Relaxed structures from a DFT study of a free-standing (100) film of 2 cation layers cut from β (C2/m) Ga2O3; indexed on a 12.2 × 3.0 × 5.8 Å cell, bare

They can include metastable forms, forms that only their symmetry keeps from distorting, and reference structures, such as a clean host or a free molecule. Many lattices were held, and may come from another functional. Learned potentials proposed many of the starting structures, and made any amorphous part.

A film (4 Ga and 6 O atoms), relaxed in r2SCAN+rVV10:
10
Lattice="3.0421 0 0 0 5.8131 0 0 0 18.1" pbc="T T F"
O 1.489 1.638 7.006
O 1.489 4.123 7.006
Ga 3.009 2.881 7.312
Ga 1.489 5.787 7.827
O 3.01 5.787 8.88
O 3.01 2.88 9.22
Ga 1.489 2.879 10.273
Ga 3.009 5.785 10.788
O 1.488 1.215 11.094
O 1.488 4.543 11.094
